Relaxed structures: amorphous Co50Fe21Si17Nb12

A learned potential made each cell by melting and quenching, and DFT then relaxed it at 0 K.

A cell of the glass, with its volume free (50 Co, 21 Fe, 12 Nb and 17 Si atoms), relaxed in r2SCAN:
100
Lattice="10.6315 0 0 0 10.6315 0 0 0 10.6315" pbc="T T T"
Co 7.486 4.008 0.012
Fe 3.671 10.183 0.039
Co 0.473 7.563 0.134
Co 6.147 10.023 0.163
Co 8.587 0.144 0.428
Co 1.207 10.006 0.355
Co 2.473 1.541 0.559
Co 4.888 3.652 0.55
Co 5.677 7.821 0.854
Si 7.331 6.09 1.009
Si 4.811 1.447 1.127
Fe 8.753 2.268 1.215
Nb 2.786 4.763 1.157
Nb 2.996 7.812 1.231
Co 0.636 3.286 1.475
Si 0.323 5.725 1.462
Si 10.027 9.246 1.51
Fe 0.181 0.947 1.826
Co 9.216 7.148 1.831
Fe 7.467 8.967 1.932
Co 8.916 4.651 1.992
Co 6.909 0.871 2.109
Co 5.095 5.819 2.078
Si 2.363 10.418 2.188
Fe 4.843 9.971 2.326
Nb 6.636 3.512 2.436
Co 3.175 2.344 2.548
Co 0.818 7.792 2.8
Co 8.938 0.217 3.081
Fe 7.289 6.498 3.258
Fe 5.212 7.864 3.348
Co 3.066 6.354 3.449
Fe 9.651 2.953 3.454
Co 1.625 4.218 3.519
Fe 4.229 4.162 3.494
Fe 5.199 1.497 3.721
Co 1.183 1.848 3.734
Co 2.911 8.764 3.709
Si 9.022 8.321 3.772
Nb 10.307 5.778 4.024
Fe 6.893 9.889 4.044
Fe 3.043 0.492 4.273
Co 7.959 4.308 4.443
Nb 0.596 9.891 4.379
Fe 5.561 5.728 4.848
Co 7.477 1.43 4.894
Co 4.83 9.757 4.918
Co 3.127 2.763 5.014
Co 9.881 1.398 5.065
Co 5.932 3.203 5.157
Fe 1.453 7.478 5.307
Si 8.039 6.294 5.435
Co 4.059 7.527 5.422
Co 8.867 9.91 5.448
Fe 0.589 3.475 5.635
Nb 2.865 5.235 5.754
Co 9.769 7.676 5.858
Fe 6.531 8.094 5.878
Si 2.656 9.617 6.131
Co 1.464 1.106 6.157
Fe 8.643 3.021 6.35
Nb 4.394 1.135 6.486
Co 9.739 5.17 6.597
Co 6.781 10.436 6.66
Co 6.895 4.796 6.814
Co 4.651 3.778 6.934
Co 0.546 9.381 7.013
Co 4.628 9.101 7.166
Si 2.477 2.864 7.287
Co 2.577 7.598 7.355
Nb 9.731 0.8 7.492
Si 8.699 9.013 7.534
Nb 4.969 6.399 7.64
Fe 6.627 2.12 7.698
Si 1.27 5.077 7.696
Fe 8.1 6.75 7.729
Co 0.143 3.072 8.068
Nb 10.594 7.195 8.3
Co 6.541 8.54 8.434
Si 8.396 4.472 8.501
Nb 2.093 0.532 8.564
Si 5.257 0.07 8.746
Co 7.656 0.046 8.912
Fe 3.417 4.462 8.896
Co 5.805 4.004 8.987
Co 4.131 2.12 9.158
Co 8.558 2.266 9.152
Si 1.923 8.699 9.327
Fe 4.382 8.3 9.401
Co 10.222 9.685 9.358
Co 6.749 6.174 9.475
Co 2.62 6.552 9.472
Si 1.741 3.006 9.769
Co 0.907 5.075 9.959
Co 0.058 1.408 10.077
Co 9.171 5.878 10.237
Nb 8.357 8.261 10.168
Co 6.583 1.79 10.347
Si 9.86 3.686 10.345
Si 4.678 5.929 10.365

A cell of the glass, with its volume free (50 Co, 21 Fe, 12 Nb and 17 Si atoms), relaxed in r2SCAN:
100
Lattice="10.6513 0 0 0 10.6513 0 0 0 10.6513" pbc="T T T"
Si 1.852 6.059 0.185
Fe 0.95 0.769 0.624
Co 3.272 0.896 0.718
Nb 7.182 2.572 0.716
Co 4.758 3.062 0.653
Nb 7.119 9.898 0.656
Si 9.185 0.759 0.931
Nb 8.556 5.355 0.894
Co 10.135 9.337 0.908
Co 10.593 6.959 0.974
Co 3.832 6.968 1.059
Co 9.909 2.891 1.376
Fe 5.714 5.197 1.414
Nb 1.967 8.767 1.446
Co 3.108 4.576 1.65
Fe 0.638 4.728 1.827
Si 4.532 9.798 1.894
Co 8.271 7.826 1.957
Co 5.479 1.16 2.069
Fe 5.808 7.744 2.073
Co 1.449 2.319 2.316
Co 3.686 2.529 2.771
Co 1.751 6.594 2.825
Co 7.715 1.411 2.855
Co 8.366 3.82 2.922
Co 8.854 9.965 2.882
Co 0.618 10.58 2.863
Co 9.631 6.008 3.067
Fe 10.466 8.218 3.074
Co 4.336 5.874 3.245
Fe 7.129 6.077 3.164
Co 2.957 0.273 3.257
Co 3.588 8.168 3.28
Fe 6.488 9.657 3.389
Nb 5.908 3.646 3.459
Si 2.348 4.297 3.835
Fe 9.902 1.523 3.872
Co 0.066 3.787 3.876
Co 5.571 7.587 4.515
Si 4.455 9.684 4.613
Nb 5.582 1.286 4.681
Co 1.544 1.846 4.67
Nb 8.206 8.016 4.701
Nb 1.677 9.07 4.717
Si 7.92 0.181 4.885
Si 2.846 6.624 4.993
Co 10.007 9.876 4.969
Co 8.087 2.592 5.112
Co 8.805 4.909 5.057
Nb 0.196 6.366 5.111
Co 3.734 2.837 5.175
Co 6.714 5.529 5.428
Co 4.466 5.033 5.474
Co 3.131 0.255 5.969
Si 10.344 3.212 6.017
Co 1.823 4.446 6.116
Co 5.925 3.362 6.268
Co 3.731 8.381 6.337
Co 6.103 9.792 6.359
Fe 0.442 0.642 6.523
Si 6.342 7.47 6.582
Si 8.656 6.523 6.804
Si 2.359 2.186 6.87
Co 10.253 8.489 6.908
Si 7.113 1.503 7.048
Co 1.553 7.072 7.026
Fe 8.646 10.294 7.047
Fe 8.05 4.059 7.256
Co 3.676 6.166 7.317
Fe 4.695 1.42 7.383
Co 3.871 3.806 7.504
Co 10.342 5.14 7.472
Co 9.351 1.9 7.591
Fe 1.723 9.398 7.567
Fe 5.923 5.412 7.731
Fe 7.913 8.351 8.182
Co 3.976 9.981 8.168
Fe 0.735 3.174 8.25
Co 5.047 7.86 8.291
Co 1.883 5.244 8.58
Si 6.251 9.881 8.743
Co 1.79 1.108 8.839
Fe 5.979 2.865 8.774
Co 8.56 5.987 9
Fe 0.252 7.191 9.086
Fe 2.803 7.649 9.185
Nb 10.147 10.166 9.179
Co 7.826 0.989 9.318
Si 3.593 2.444 9.385
Co 8.622 3.504 9.459
Nb 4.125 5.088 9.807
Co 10.221 1.978 9.85
Si 6.737 4.727 9.869
Si 2.299 9.878 9.856
Fe 5.295 0.87 10.119
Co 10.577 4.715 10.05
Nb 6.358 7.207 10.28
Si 8.874 7.904 10.328
Fe 4.481 9.021 10.433
Co 1.812 3.254 10.647

A cell of the glass, with its volume free (50 Co, 21 Fe, 12 Nb and 17 Si atoms), relaxed in r2SCAN:
100
Lattice="10.6294 0 0 0 10.6294 0 0 0 10.6294" pbc="T T T"
Si 8.769 9.523 0.109
Co 3.126 5.372 0.214
Co 9.295 7.28 0.282
Co 2.667 2.969 0.547
Fe 5.078 3.652 0.547
Si 9.78 5.03 0.458
Nb 6.604 8.023 0.473
Co 7.532 3.844 0.724
Co 4.018 7.579 0.871
Nb 10.6 2.515 0.977
Co 4.695 10.29 1.036
Co 6.249 1.634 1.141
Co 1.911 0.674 1.154
Fe 0.404 8.826 1.273
Fe 1.167 4.791 1.696
Fe 5.482 5.881 1.768
Co 7.86 5.951 1.763
Co 9.789 0.124 1.921
Si 4.13 1.908 1.935
Si 2.736 9.333 1.922
Fe 7.186 10.188 1.909
Co 2.028 7.116 2.093
Fe 8.213 1.95 2.275
Co 8.657 8.42 2.349
Fe 10.244 6.527 2.401
Nb 3.424 4.513 2.625
Co 1.913 2.454 2.824
Co 9.215 4.205 2.809
Nb 6.313 3.732 3.112
Fe 4.982 9.271 3.116
Co 6.523 7.493 3.243
Co 3.324 0.418 3.438
Si 4.122 7.069 3.424
Fe 0.94 0.141 3.467
Fe 5.971 0.94 3.488
Si 10.213 2.144 3.658
Co 0.236 8.509 3.683
Fe 0.675 4.234 4.004
Co 2.696 8.717 4.091
Nb 8.709 10.512 4.134
Si 7.891 5.676 4.173
Co 4.082 2.593 4.261
Co 2.106 6.118 4.264
Co 8.05 2.422 4.608
Co 4.703 5.358 4.745
Co 10.122 6.25 4.699
Co 8.585 7.898 4.659
Co 6.493 9.366 4.851
Co 1.763 1.969 5.067
Si 2.675 4.107 5.313
Fe 4.612 0.05 5.476
Si 5.937 2.287 5.481
Co 9.335 4.114 5.514
Co 6.78 4.459 5.736
Fe 6.404 7.125 5.675
Si 1.268 7.67 5.67
Co 10.09 9.721 5.943
Nb 1.913 10.22 5.865
Nb 4.002 7.95 6.115
Fe 7.457 0.666 6.27
Nb 10.264 1.624 6.263
Co 0.665 5.595 6.502
Co 4.556 3.674 6.559
Si 7.983 8.775 6.646
Fe 3.394 1.663 6.824
Co 3.039 5.819 6.751
Nb 8.405 5.905 7.011
Si 7.99 2.943 7.142
Co 10.077 7.824 7.131
Si 5.237 5.693 7.155
Co 1.847 3.419 7.391
Si 10.301 4.006 7.68
Nb 5.867 9.852 7.695
Fe 5.663 1.743 7.759
Co 3.263 10.051 7.936
Fe 1.753 7.93 7.994
Co 0.73 10.305 8.056
Fe 8.908 10.515 8.296
Co 6.534 4.292 8.375
Fe 6.209 7.373 8.354
Si 1.84 5.591 8.565
Co 10.289 1.952 8.73
Nb 3.844 3.844 8.928
Co 10.177 6.107 8.881
Co 8.305 8.128 8.853
Co 3.719 7.058 9.009
Nb 1.991 1.482 9.229
Co 8.842 3.793 9.356
Co 10.608 8.601 9.395
Si 6.699 2.423 9.662
Si 7.788 5.906 9.713
Co 4.702 9.036 9.662
Co 4.48 1.279 9.817
Co 0.907 4.014 9.82
Co 6.706 10.526 10.012
Co 5.439 5.741 10.092
Co 2.321 9.316 10.13
Co 0.086 0.146 10.313
Fe 8.568 1.3 10.521
Fe 1.175 6.737 10.584

A cell of the glass, with its volume free (50 Co, 21 Fe, 12 Nb and 17 Si atoms), relaxed in r2SCAN:
100
Lattice="10.6388 0 0 0 10.6388 0 0 0 10.6388" pbc="T T T"
Co 10.438 7.321 0.005
Nb 8.506 0.025 0.207
Fe 7.311 2.674 0.156
Nb 8.236 5.461 0.248
Co 2.82 0.089 0.286
Si 0.6 10.515 0.346
Co 5.625 4.864 0.403
Co 3.911 6.834 0.41
Co 9.763 2.438 0.572
Co 0.178 4.894 0.614
Co 6.549 9.192 0.606
Co 3.078 4.533 0.962
Nb 1.81 2.237 1.163
Co 8.241 7.788 1.347
Si 4.754 2.859 1.401
Si 4.42 9.627 1.487
Si 6.062 6.788 1.569
Co 1.741 6.822 1.652
Co 10.474 8.747 1.888
Co 6.395 0.698 2.026
Co 6.967 3.739 2.222
Si 10.001 6.395 2.21
Co 10.445 0.533 2.302
Co 3.78 1.047 2.304
Co 9.301 4.116 2.287
Fe 2.023 9.648 2.28
Co 8.406 1.824 2.449
Co 1.048 4.691 2.716
Co 4.995 4.915 2.676
Fe 3.784 7.712 2.762
Co 6.113 8.635 2.862
Fe 8.341 9.876 2.877
Co 7.629 5.924 3.102
Si 0.182 2.685 3.304
Co 2.987 3.201 3.278
Si 2.969 5.562 3.383
Fe 5.494 2.466 3.618
Co 9.046 7.773 3.841
Co 1.089 7.153 4.013
Nb 4.92 10.516 4.135
Fe 0.165 9.413 4.246
Nb 1.87 0.923 4.269
Co 5.384 6.523 4.265
Co 7.322 0.796 4.354
Co 9.998 5.541 4.433
Si 2.693 8.977 4.424
Co 9.701 0.969 4.457
Nb 8.446 3.334 4.603
Co 6.274 4.401 4.716
Fe 6.995 8.305 4.908
Fe 1.483 4.369 5.108
Co 4.021 4.351 5.164
Si 3.887 2.028 5.443
Co 3.054 6.645 5.411
Fe 7.814 6.011 5.46
Co 8.705 9.837 5.509
Co 4.691 8.397 5.572
Co 6.169 2.163 5.863
Co 0.117 2.467 5.878
Fe 1.581 8.569 6.307
Co 3.301 10.32 6.329
Nb 9.642 7.713 6.424
Co 6.516 10.47 6.419
Co 8.485 1.531 6.573
Si 9.638 4.787 6.582
Nb 0.303 0.049 6.826
Nb 5.485 6.048 6.827
Co 1.015 6.212 6.797
Co 7.33 3.93 6.896
Co 2.294 1.882 7.112
Si 2.912 4.888 7.181
Co 7.182 8.172 7.213
Fe 4.802 3.377 7.376
Co 0.825 3.856 7.532
Si 5.084 9.146 7.642
Fe 4.829 0.929 7.674
Si 8.508 10.097 7.819
Fe 7.958 6.075 7.965
Nb 3.294 7.462 8.034
Fe 6.996 1.765 8.439
Si 0.741 7.886 8.474
Fe 2.347 9.955 8.513
Fe 8.829 3.732 8.698
Fe 10.098 5.809 8.8
Fe 9.462 1.502 8.896
Si 6.506 4.472 8.966
Co 6.639 9.961 9.043
Co 2.66 3.459 9.099
Co 10.371 9.74 9.113
Co 1.124 1.31 9.224
Co 4.253 5.209 9.151
Si 3.364 1.417 9.324
Fe 8.59 8.086 9.406
Nb 6.028 7.207 9.537
Si 0.428 3.435 9.646
Co 4.984 2.94 9.749
Nb 1.858 5.797 9.691
Co 4.341 9.196 9.774
Fe 5.403 0.736 10.545
Fe 2.045 8.427 10.567
